Relaxed structures from a DFT study of AlCl3 adsorbed on Si(100)-(2×1), with one F on each dimer atom

They can include metastable forms and reference structures, such as a clean host or a free molecule. Learned potentials proposed many of the starting structures, and made any amorphous part.

A slab (AlCl3F8H16Si56), relaxed in r2SCAN+rVV10 with the first 32 atoms held:
84
Lattice="10.8715 0 0 0 10.8715 0 0 0 31" pbc="T T F"
H 0.805 0.805 5.004
H 6.24 0.804 5
H 1.912 1.912 5.004
H 7.35 1.914 5
H 3.523 3.523 5.004
H 8.957 3.522 5
H 4.63 4.63 5.004
H 10.068 4.632 5
H 0.804 6.24 5
H 6.241 6.241 5.004
H 7.348 7.348 5.004
H 1.914 7.35 5
H 3.522 8.957 5
H 8.959 8.959 5.004
H 4.632 10.068 5
H 10.066 10.066 5.004
Si 0 0 5.927
Si 5.436 0 5.927
Si 2.718 2.718 5.927
Si 8.154 2.718 5.927
Si 0 5.436 5.927
Si 5.436 5.436 5.927
Si 2.718 8.154 5.927
Si 8.154 8.154 5.927
Si 4.077 1.359 7.286
Si 9.513 1.359 7.286
Si 1.359 4.077 7.286
Si 6.795 4.077 7.286
Si 4.077 6.795 7.286
Si 9.513 6.795 7.286
Si 1.359 9.513 7.286
Si 6.795 9.513 7.286
Si 8.136 0.022 8.643
Si 5.457 2.701 8.641
Si 10.848 2.742 8.644
Si 8.176 5.414 8.646
Si 2.696 5.454 8.643
Si 0.017 8.133 8.641
Si 5.423 8.167 8.642
Si 2.734 10.855 8.641
Si 1.354 1.364 9.93
Si 4.082 4.08 9.93
Si 6.801 6.789 9.938
Si 9.509 9.508 9.93
Si 6.812 1.38 10.066
Si 9.513 4.077 10.082
Si 1.339 6.778 10.066
Si 4.079 9.511 10.053
Si 10.861 0.006 11.255
Si 2.712 2.729 11.254
Si 5.449 5.422 11.267
Si 8.168 8.141 11.266
Si 5.449 0.009 11.422
Si 2.709 8.141 11.422
Si 8.156 2.737 11.494
Si 10.853 5.434 11.493
Si 4.047 1.417 12.686
Si 4.115 6.74 12.691
Si 1.302 9.543 12.687
Si 6.85 9.476 12.691
Si 9.552 1.292 12.758
Si 1.426 4.038 12.758
Si 6.748 4.149 12.784
Si 9.441 6.842 12.783
Si 0.59 2.129 13.823
Si 2.283 0.436 13.874
Si 4.924 3.208 13.929
Si 3.255 4.939 13.937
Si 5.88 7.711 13.886
Si 10.382 8.665 13.93
Si 8.651 10.334 13.937
Si 7.575 6.015 13.969
F 2.631 0.089 15.396
F 5.188 2.789 15.45
F 5.467 8.123 15.377
F 0.333 2.387 15.507
F 2.988 5.328 15.464
F 7.775 5.815 15.545
F 10.8 8.399 15.451
F 8.261 10.601 15.464
Cl 8.257 2.814 15.562
Cl 10.777 5.335 15.562
Al 10.053 3.539 16.42
Cl 10.388 3.199 18.43

A slab (AlCl3F8H16Si56), relaxed in r2SCAN+rVV10 with the first 32 atoms held:
84
Lattice="10.8715 0 0 0 10.8715 0 0 0 31" pbc="T T F"
H 0.805 0.805 5.004
H 6.24 0.804 5
H 1.912 1.912 5.004
H 7.35 1.914 5
H 3.523 3.523 5.004
H 8.957 3.522 5
H 4.63 4.63 5.004
H 10.068 4.632 5
H 0.804 6.24 5
H 6.241 6.241 5.004
H 7.348 7.348 5.004
H 1.914 7.35 5
H 3.522 8.957 5
H 8.959 8.959 5.004
H 4.632 10.068 5
H 10.066 10.066 5.004
Si 0 0 5.927
Si 5.436 0 5.927
Si 2.718 2.718 5.927
Si 8.154 2.718 5.927
Si 0 5.436 5.927
Si 5.436 5.436 5.927
Si 2.718 8.154 5.927
Si 8.154 8.154 5.927
Si 4.077 1.359 7.286
Si 9.513 1.359 7.286
Si 1.359 4.077 7.286
Si 6.795 4.077 7.286
Si 4.077 6.795 7.286
Si 9.513 6.795 7.286
Si 1.359 9.513 7.286
Si 6.795 9.513 7.286
Si 8.134 0.03 8.641
Si 5.46 2.702 8.645
Si 10.842 2.737 8.642
Si 8.171 5.412 8.645
Si 2.707 5.455 8.642
Si 0.023 8.137 8.642
Si 5.417 8.165 8.643
Si 2.734 10.85 8.643
Si 1.342 1.354 9.924
Si 4.088 4.083 9.937
Si 6.785 6.778 9.938
Si 9.521 9.531 9.921
Si 6.808 1.376 10.076
Si 9.496 4.064 10.078
Si 1.367 6.793 10.062
Si 4.078 9.507 10.063
Si 2.704 2.72 11.225
Si 8.149 8.17 11.217
Si 10.861 0.011 11.28
Si 5.45 5.415 11.306
Si 5.441 0.008 11.434
Si 0.006 5.42 11.435
Si 8.152 2.721 11.518
Si 2.728 8.143 11.463
Si 4.012 1.419 12.669
Si 1.417 4.014 12.708
Si 9.477 6.872 12.658
Si 6.862 9.474 12.693
Si 1.313 9.561 12.72
Si 9.576 1.309 12.792
Si 6.724 4.103 12.836
Si 4.131 6.731 12.755
Si 7.652 6.02 13.836
Si 2.246 0.49 13.907
Si 0.552 2.21 13.949
Si 5.926 7.71 13.926
Si 10.379 8.643 13.912
Si 8.662 10.339 13.942
Si 4.86 3.179 13.976
Si 3.189 4.931 13.953
F 2.665 0.094 15.4
F 5.041 2.557 15.435
F 2.697 5.337 15.419
F 8.279 5.771 15.414
F 5.578 8.19 15.408
F 10.745 8.202 15.407
F 0.308 2.613 15.476
F 8.258 10.599 15.467
Cl 8.078 2.806 15.749
Cl 5.65 5.262 16.664
Al 7.664 4.622 16.764
Cl 8.787 5.085 18.438

A slab (AlCl3F8H16Si56), relaxed in r2SCAN+rVV10 with the first 32 atoms held:
84
Lattice="10.8715 0 0 0 10.8715 0 0 0 31" pbc="T T F"
H 0.805 0.805 5.004
H 6.24 0.804 5
H 1.912 1.912 5.004
H 7.35 1.914 5
H 3.523 3.523 5.004
H 8.957 3.522 5
H 4.63 4.63 5.004
H 10.068 4.632 5
H 0.804 6.24 5
H 6.241 6.241 5.004
H 7.348 7.348 5.004
H 1.914 7.35 5
H 3.522 8.957 5
H 8.959 8.959 5.004
H 4.632 10.068 5
H 10.066 10.066 5.004
Si 0 0 5.927
Si 5.436 0 5.927
Si 2.718 2.718 5.927
Si 8.154 2.718 5.927
Si 0 5.436 5.927
Si 5.436 5.436 5.927
Si 2.718 8.154 5.927
Si 8.154 8.154 5.927
Si 4.077 1.359 7.286
Si 9.513 1.359 7.286
Si 1.359 4.077 7.286
Si 6.795 4.077 7.286
Si 4.077 6.795 7.286
Si 9.513 6.795 7.286
Si 1.359 9.513 7.286
Si 6.795 9.513 7.286
Si 8.141 0.013 8.642
Si 5.452 2.702 8.641
Si 10.854 2.74 8.643
Si 8.175 5.419 8.641
Si 2.694 5.459 8.644
Si 0.023 8.132 8.646
Si 5.414 8.171 8.643
Si 2.735 10.851 8.641
Si 1.356 1.355 9.93
Si 4.072 4.082 9.93
Si 6.8 6.799 9.93
Si 9.519 9.507 9.938
Si 6.796 1.357 10.053
Si 9.529 4.098 10.066
Si 1.359 6.795 10.082
Si 4.056 9.496 10.066
Si 2.707 2.725 11.255
Si 5.429 5.447 11.255
Si 8.167 8.14 11.267
Si 0.014 10.859 11.267
Si 8.167 2.727 11.422
Si 5.427 10.859 11.422
Si 0.002 5.455 11.493
Si 2.699 8.152 11.494
Si 9.567 1.321 12.691
Si 4.019 1.389 12.687
Si 6.764 4.135 12.687
Si 6.832 9.458 12.691
Si 1.397 4.01 12.758
Si 4.143 6.756 12.758
Si 9.465 6.867 12.784
Si 1.286 9.56 12.783
Si 3.306 4.846 13.822
Si 2.227 0.511 13.93
Si 0.496 2.181 13.937
Si 4.999 3.154 13.874
Si 7.641 5.926 13.93
Si 5.972 7.657 13.937
Si 8.597 10.428 13.886
Si 10.292 8.733 13.969
F 5.347 2.807 15.396
F 8.184 10.841 15.376
F 2.646 0.246 15.45
F 0.106 2.447 15.464
F 3.047 5.105 15.506
F 7.906 5.508 15.451
F 5.706 8.048 15.464
F 10.492 8.533 15.545
Cl 0.1 5.531 15.556
Cl 2.62 8.051 15.558
Al 1.895 6.256 16.418
Cl 2.229 5.92 18.429

A slab (AlCl3F8H16Si56), relaxed in r2SCAN+rVV10 with the first 32 atoms held:
84
Lattice="10.8715 0 0 0 10.8715 0 0 0 31" pbc="T T F"
H 0.805 0.805 5.004
H 6.24 0.804 5
H 1.912 1.912 5.004
H 7.35 1.914 5
H 3.523 3.523 5.004
H 8.957 3.522 5
H 4.63 4.63 5.004
H 10.068 4.632 5
H 0.804 6.24 5
H 6.241 6.241 5.004
H 7.348 7.348 5.004
H 1.914 7.35 5
H 3.522 8.957 5
H 8.959 8.959 5.004
H 4.632 10.068 5
H 10.066 10.066 5.004
Si 0 0 5.927
Si 5.436 0 5.927
Si 2.718 2.718 5.927
Si 8.154 2.718 5.927
Si 0 5.436 5.927
Si 5.436 5.436 5.927
Si 2.718 8.154 5.927
Si 8.154 8.154 5.927
Si 4.077 1.359 7.286
Si 9.513 1.359 7.286
Si 1.359 4.077 7.286
Si 6.795 4.077 7.286
Si 4.077 6.795 7.286
Si 9.513 6.795 7.286
Si 1.359 9.513 7.286
Si 6.795 9.513 7.286
Si 8.136 0.018 8.644
Si 5.452 2.701 8.638
Si 10.854 2.742 8.645
Si 8.178 5.42 8.646
Si 2.689 5.456 8.645
Si 0.018 8.127 8.64
Si 5.422 8.171 8.644
Si 2.739 10.855 8.641
Si 1.363 1.363 9.93
Si 4.068 4.075 9.925
Si 6.803 6.796 9.939
Si 9.508 9.494 9.928
Si 6.804 1.376 10.059
Si 9.525 4.091 10.076
Si 1.336 6.781 10.078
Si 4.076 9.51 10.061
Si 5.435 5.426 11.242
Si 0.001 10.86 11.233
Si 2.71 2.729 11.271
Si 8.17 8.139 11.287
Si 5.443 0.011 11.432
Si 2.704 8.144 11.438
Si 8.163 2.741 11.454
Si 10.859 5.438 11.52
Si 9.571 1.302 12.688
Si 4.043 1.416 12.709
Si 6.746 4.148 12.724
Si 4.117 6.732 12.69
Si 6.855 9.489 12.705
Si 1.296 9.552 12.706
Si 1.435 4.038 12.788
Si 9.448 6.852 12.824
Si 0.555 2.137 13.838
Si 2.264 0.454 13.902
Si 4.972 3.202 13.926
Si 7.547 5.996 13.939
Si 5.879 7.713 13.881
Si 8.651 10.405 13.924
Si 3.287 4.926 13.954
Si 10.362 8.702 13.962
F 8.692 3.167 14.725
F 2.621 0.088 15.418
F 5.357 2.797 15.426
F 5.465 8.112 15.376
F 8.271 10.827 15.421
F 0.123 2.418 15.462
Cl 0.03 5.35 15.548
F 3.056 5.334 15.483
F 10.771 8.45 15.488
Al 9.647 3.692 16.005
Cl 7.638 5.633 16.005
Cl 9.252 3.111 17.95

A slab (AlCl3F8H16Si56), relaxed in r2SCAN+rVV10 with the first 32 atoms held:
84
Lattice="10.8715 0 0 0 10.8715 0 0 0 31" pbc="T T F"
H 0.805 0.805 5.004
H 6.24 0.804 5
H 1.912 1.912 5.004
H 7.35 1.914 5
H 3.523 3.523 5.004
H 8.957 3.522 5
H 4.63 4.63 5.004
H 10.068 4.632 5
H 0.804 6.24 5
H 6.241 6.241 5.004
H 7.348 7.348 5.004
H 1.914 7.35 5
H 3.522 8.957 5
H 8.959 8.959 5.004
H 4.632 10.068 5
H 10.066 10.066 5.004
Si 0 0 5.927
Si 5.436 0 5.927
Si 2.718 2.718 5.927
Si 8.154 2.718 5.927
Si 0 5.436 5.927
Si 5.436 5.436 5.927
Si 2.718 8.154 5.927
Si 8.154 8.154 5.927
Si 4.077 1.359 7.286
Si 9.513 1.359 7.286
Si 1.359 4.077 7.286
Si 6.795 4.077 7.286
Si 4.077 6.795 7.286
Si 9.513 6.795 7.286
Si 1.359 9.513 7.286
Si 6.795 9.513 7.286
Si 8.13 0.018 8.645
Si 5.452 2.694 8.646
Si 10.855 2.736 8.644
Si 2.701 5.45 8.644
Si 8.171 5.42 8.638
Si 0.018 8.133 8.641
Si 5.416 8.183 8.645
Si 2.745 10.854 8.64
Si 1.378 1.364 9.928
Si 4.076 4.069 9.939
Si 6.798 6.804 9.925
Si 9.509 9.509 9.93
Si 6.781 1.347 10.076
Si 9.496 4.068 10.059
Si 1.362 6.796 10.061
Si 4.091 9.536 10.078
Si 0.013 -0.001 11.233
Si 5.446 5.438 11.242
Si 2.734 2.702 11.287
Si 8.143 8.162 11.271
Si 10.862 5.429 11.432
Si 2.728 8.168 11.438
Si 5.434 0.014 11.52
Si 8.131 2.709 11.453
Si 9.571 1.301 12.688
Si 1.383 4.016 12.706
Si 6.724 4.126 12.724
Si 4.14 6.755 12.69
Si 9.456 6.828 12.709
Si 1.321 9.577 12.706
Si 4.02 1.424 12.825
Si 6.834 9.437 12.787
Si 8.736 10.316 13.835
Si 0.467 2.221 13.924
Si 4.877 3.325 13.94
Si 3.159 4.993 13.882
Si 7.671 5.899 13.927
Si 10.419 8.607 13.902
Si 2.171 0.51 13.963
Si 5.946 7.584 13.955
F 7.709 2.184 14.725
F 0.043 2.6 15.421
F 2.76 5.407 15.376
F 8.077 5.514 15.426
F 10.785 8.251 15.418
F 2.423 0.1 15.488
F 5.54 7.815 15.483
F 8.457 10.748 15.461
Cl 5.525 10.843 15.543
Al 7.186 1.223 16.002
Cl 5.24 3.237 16.005
Cl 7.761 1.619 17.949
